Relaxed surfaces of Sr3Ni2H9 (I4/mmm)

Miller indices refer to the conventional cell with roughly a = 3.7 Å, c = 20.4 Å. A slab's termination, or an adsorbate's site, needn't be the most stable one. Unless it was free, the lattice is the bulk crystal's, which may come from another functional.

A (105) slab (36 H, 8 Ni and 12 Sr atoms, net moment 0.3 μB), relaxed in r2SCAN with the first 23 atoms held:
56
Lattice="3.7246 0 0 1.8623 14.2069 0 0 0 26.3525" pbc="T T F"
H 3.725 7.316 11.116
H 3.725 10.044 11.209
H 1.862 1.024 11.628
Sr 3.725 12.386 11.631
Ni 3.725 0.988 11.659
Sr 1.862 3.541 11.902
Ni 3.725 6.094 12.145
H 1.862 6.058 12.176
Sr 1.862 8.903 12.173
H 1.862 11.245 12.595
H 1.862 13.973 12.687
H 3.725 2.179 13.05
H 3.725 4.721 13.302
H 3.725 7.264 13.554
H 3.725 9.677 13.917
H 3.725 12.405 14.01
Sr 1.862 0.539 14.432
H 1.862 3.385 14.429
Ni 3.725 3.348 14.46
Sr 1.862 5.902 14.703
Ni 3.725 8.455 14.946
H 1.862 8.419 14.977
Sr 1.862 11.264 14.974
H 1.862 13.921 7.961
H 3.725 7.66 8.107
H 3.725 2.652 8.277
H 3.725 4.928 8.496
Sr 1.862 1.142 8.896
Sr 3.725 9.99 8.873
H 3.725 12.739 8.971
Ni 1.862 12.839 9.072
Sr 1.862 6.415 9.227
H 1.862 3.727 9.455
Ni 3.725 3.714 9.468
H 1.862 8.844 9.69
H 1.862 11.539 9.909
H 1.862 14.051 10.351
H 3.725 2.369 10.545
H 3.725 4.894 10.777
H 3.725 2.141 15.544
H 1.862 13.574 15.531
H 3.725 4.551 15.827
H 3.725 7.126 16.047
H 3.725 9.643 16.395
H 1.862 0.625 16.933
H 1.862 5.758 17.133
Ni 3.725 5.741 17.2
Sr 1.862 3.068 17.418
Ni 3.725 10.875 17.443
H 1.862 10.859 17.497
Sr 1.862 8.245 17.594
Sr 1.862 13.753 17.853
H 3.725 4.499 18.194
H 3.725 6.909 18.374
H 3.725 12.136 18.353
H 3.725 1.829 18.581

A (103) slab (36 H, 8 Ni and 12 Sr atoms, net moment 1.5 μB), relaxed in r2SCAN with the first 22 atoms held:
56
Lattice="3.7246 0 0 1.8623 12.1755 0 0 0 29.1768" pbc="T T F"
Sr 3.725 6.191 12.363
H 1.862 10.521 12.501
Sr 1.862 2.676 12.639
H 3.725 4.009 13.311
H 1.862 8.104 13.331
Ni 1.862 12.124 13.312
H 3.725 12.081 13.291
H 3.725 1.373 14.034
Sr 3.725 9.694 14.135
H 1.862 5.84 14.237
H 1.862 11.284 14.94
H 1.862 3.204 14.959
Ni 1.862 7.265 14.959
H 3.725 7.308 14.98
Sr 3.725 4.537 15.632
H 1.862 8.867 15.77
Sr 1.862 1.022 15.908
H 3.725 2.355 16.58
H 1.862 6.45 16.599
H 3.725 10.427 16.559
Ni 1.862 10.47 16.58
H 1.862 11.894 17.302
H 1.862 9.275 7.88
H 1.862 6.502 8.101
H 3.725 10.585 8.61
Ni 1.862 10.578 8.714
Sr 3.725 7.954 8.944
Sr 1.862 4.385 9.347
H 3.725 0.008 9.375
H 3.725 5.676 9.912
H 1.862 1.624 10.097
Ni 3.725 1.544 10.181
H 1.862 9.736 10.203
H 3.725 3.054 10.526
H 1.862 7.473 10.913
Sr 3.725 11.406 10.893
H 1.862 4.848 11.617
Ni 1.862 8.887 11.697
H 3.725 8.925 11.705
H 3.725 0.763 11.755
Sr 3.725 8.051 17.345
H 1.862 4.152 17.509
Ni 1.862 5.594 18.243
H 3.725 5.658 18.248
H 1.862 9.642 18.151
H 1.862 1.533 18.324
Sr 3.725 2.859 18.848
H 1.862 7.229 18.944
Sr 3.725 11.501 19.362
Ni 1.862 8.844 19.724
H 3.725 8.821 19.665
H 1.862 4.915 19.813
H 3.725 0.824 20.187
H 1.862 10.269 20.423
Sr 3.725 6.601 20.599
H 1.862 7.985 21.16

A (105) slab (72 H, 16 Ni and 24 Sr atoms), relaxed in r2SCAN:
112
Lattice="3.7246 0 0 0 28.4138 0 0 0 26.6047" pbc="T T F"
H 0 7.629 7.934
H 1.862 21.85 8.041
H 0 28.12 7.994
H 1.862 11.586 8.247
H 0 2.575 8.261
H 0 4.906 8.407
H 1.862 16.697 8.354
H 1.862 19.09 8.476
Sr 0 9.943 8.686
Sr 1.862 24.164 8.849
Sr 1.862 1.117 8.918
H 1.862 26.926 8.989
Sr 1.862 6.363 9.078
Sr 0 15.374 9.132
Ni 0 27.028 9.091
H 0 12.792 9.203
Ni 1.862 12.785 9.245
Sr 0 20.57 9.163
Ni 0 3.686 9.426
H 1.862 3.673 9.496
Ni 1.862 17.875 9.509
H 1.862 8.822 9.556
H 0 17.859 9.584
H 0 23.007 9.64
H 0 25.726 9.921
H 1.862 13.966 10.35
H 0 28.224 10.393
H 0 2.269 10.611
H 0 4.867 10.749
H 1.862 16.496 10.707
H 1.862 19.052 10.833
H 0 7.274 10.902
H 0 10.11 11.003
H 1.862 21.455 11.001
H 1.862 24.199 11.149
Ni 0 0.97 11.692
H 1.862 0.968 11.671
Sr 0 12.443 11.739
Sr 1.862 26.597 11.657
H 0 15.188 11.756
Ni 1.862 15.186 11.841
Sr 1.862 3.503 11.927
Ni 0 6.093 12.007
H 1.862 6.069 12.032
Sr 1.862 8.846 12.01
Sr 0 17.719 12.027
H 0 20.258 12.136
Ni 1.862 20.28 12.106
Sr 0 23.035 12.121
H 1.862 11.209 12.479
H 0 25.393 12.569
H 0 28.208 12.747
H 1.862 13.953 12.88
H 0 2.168 13.105
H 1.862 16.377 13.227
H 0 4.727 13.254
H 1.862 18.929 13.349
H 0 7.279 13.376
H 1.862 21.488 13.497
H 0 9.703 13.723
H 1.862 23.862 13.855
H 1.862 26.677 14.033
H 0 12.447 14.125
Sr 1.862 0.62 14.482
Ni 0 3.376 14.497
H 1.862 3.397 14.467
Sr 1.862 5.937 14.575
Sr 0 14.81 14.593
H 0 17.587 14.571
Ni 1.862 17.564 14.596
Sr 0 20.153 14.676
Ni 0 8.469 14.761
H 1.862 8.468 14.847
Sr 1.862 11.213 14.864
H 0 22.689 14.931
Ni 1.862 22.686 14.91
Sr 0 25.473 14.945
H 0 27.87 15.454
H 0 2.201 15.601
H 1.862 13.546 15.601
H 1.862 16.382 15.701
H 0 4.604 15.769
H 0 7.16 15.896
H 1.862 18.789 15.854
H 1.862 21.387 15.991
H 1.862 23.846 16.209
H 0 9.69 16.254
H 1.862 26.344 16.68
H 1.862 0.648 16.963
H 1.862 5.797 17.019
H 0 14.834 17.047
Ni 0 5.781 17.093
H 0 19.984 17.107
Ni 1.862 19.97 17.176
Sr 1.862 3.085 17.44
Ni 0 10.871 17.358
H 1.862 10.864 17.4
Sr 1.862 8.282 17.471
Sr 0 17.293 17.525
Ni 1.862 25.042 17.511
H 0 25.144 17.613
Sr 0 22.54 17.684
Sr 0 27.905 17.754
Sr 1.862 13.713 17.917
H 0 4.565 18.127
H 0 6.958 18.249
H 1.862 18.75 18.196
H 1.862 21.081 18.342
H 0 12.07 18.356
H 0 1.805 18.562
H 1.862 23.951 18.608
H 1.862 16.028 18.669

A (103) slab (72 H, 16 Ni and 24 Sr atoms, net moment 4.3 μB), relaxed in r2SCAN:
112
Lattice="7.4492 0 0 1.8623 12.1755 0 0 0 28.4741" pbc="T T F"
H 5.631 9.462 7.84
Sr 1.896 0.671 7.869
H 1.84 9.336 7.913
H 5.568 6.526 8.125
H 1.866 6.522 8.159
H 7.638 2.394 8.643
H 3.539 2.397 8.666
H 4.039 10.6 8.707
H 7.263 10.617 8.714
Ni 1.716 10.576 8.843
Ni 5.624 10.618 8.824
Sr 7.431 7.934 8.994
Sr 3.725 7.96 9.003
Sr 5.582 4.265 9.412
H 1.863 12.112 9.443
Sr 1.863 4.384 9.472
H 5.582 12.156 9.459
H 7.409 5.677 9.943
H 3.757 5.695 9.953
H 1.814 1.538 10.209
Ni 3.699 1.649 10.173
H 5.662 1.658 10.204
Ni 7.465 1.662 10.158
H 1.856 9.773 10.299
H 5.61 9.782 10.356
H 3.697 3.069 10.895
H 7.487 3.087 10.89
H 1.838 7.465 10.938
H 5.591 7.514 11.001
Sr 7.444 11.447 11.039
Sr 3.717 11.34 11.095
H 5.583 4.837 11.674
H 1.865 4.868 11.723
H 3.718 0.826 11.817
Ni 1.841 8.86 11.767
H 3.566 8.923 11.809
Ni 5.637 8.911 11.796
H 7.541 8.945 11.809
H 7.454 0.798 11.885
Sr 3.734 6.209 12.383
Sr 7.437 6.199 12.38
H 5.6 10.525 12.666
H 1.852 10.63 12.714
Sr 1.865 2.68 12.764
Sr 5.586 2.68 12.753
H 3.728 4.037 13.387
H 7.447 4.03 13.387
H 1.849 8.057 13.373
H 5.602 8.107 13.353
H 3.794 12.12 13.488
Ni 5.584 12.148 13.497
H 7.375 12.131 13.489
Ni 1.866 12.16 13.491
H 3.722 1.403 14.211
H 7.452 1.402 14.209
Sr 3.714 9.681 14.238
Sr 7.46 9.707 14.237
H 1.859 5.811 14.266
H 5.59 5.81 14.263
Ni 1.858 7.229 14.983
Ni 5.59 7.24 14.977
H 3.799 7.258 14.985
H 7.379 7.268 14.986
H 1.865 3.183 15.088
H 5.584 3.176 15.087
H 1.875 11.332 15.101
H 5.572 11.281 15.121
Sr 3.725 4.533 15.721
Sr 7.447 4.533 15.71
H 1.872 8.758 15.76
H 5.574 8.863 15.808
Sr 1.874 1.014 16.094
Sr 5.578 1.005 16.091
H 1.857 6.415 16.589
H 5.594 6.387 16.657
H 3.633 10.444 16.665
Ni 1.883 10.528 16.707
Ni 5.537 10.478 16.678
H 7.607 10.465 16.665
H 7.446 2.345 16.752
H 3.729 2.376 16.8
Sr 3.73 7.942 17.435
Sr 7.457 8.048 17.379
H 1.886 11.924 17.536
H 5.583 11.875 17.473
H 1.824 4.126 17.584
H 5.614 4.144 17.579
H 5.564 9.607 18.118
H 1.869 9.616 18.175
Ni 1.846 5.551 18.317
H 3.649 5.555 18.27
Ni 5.613 5.565 18.301
H 7.498 5.675 18.265
H 1.903 1.536 18.532
H 5.554 1.518 18.521
Sr 7.449 2.829 19.002
H 5.592 7.233 19.016
H 1.862 7.276 19.031
Sr 3.73 2.948 19.062
Sr 7.449 11.428 19.471
Sr 3.743 11.455 19.48
Ni 2.009 8.813 19.631
Ni 5.549 8.771 19.65
H 1.674 4.819 19.831
H 5.773 4.817 19.808
H 3.911 8.771 19.76
H 7.134 8.788 19.767
H 3.743 0.687 20.349
H 7.445 0.691 20.315
Sr 7.415 6.542 20.606
H 5.543 9.927 20.634
H 1.884 10.053 20.561
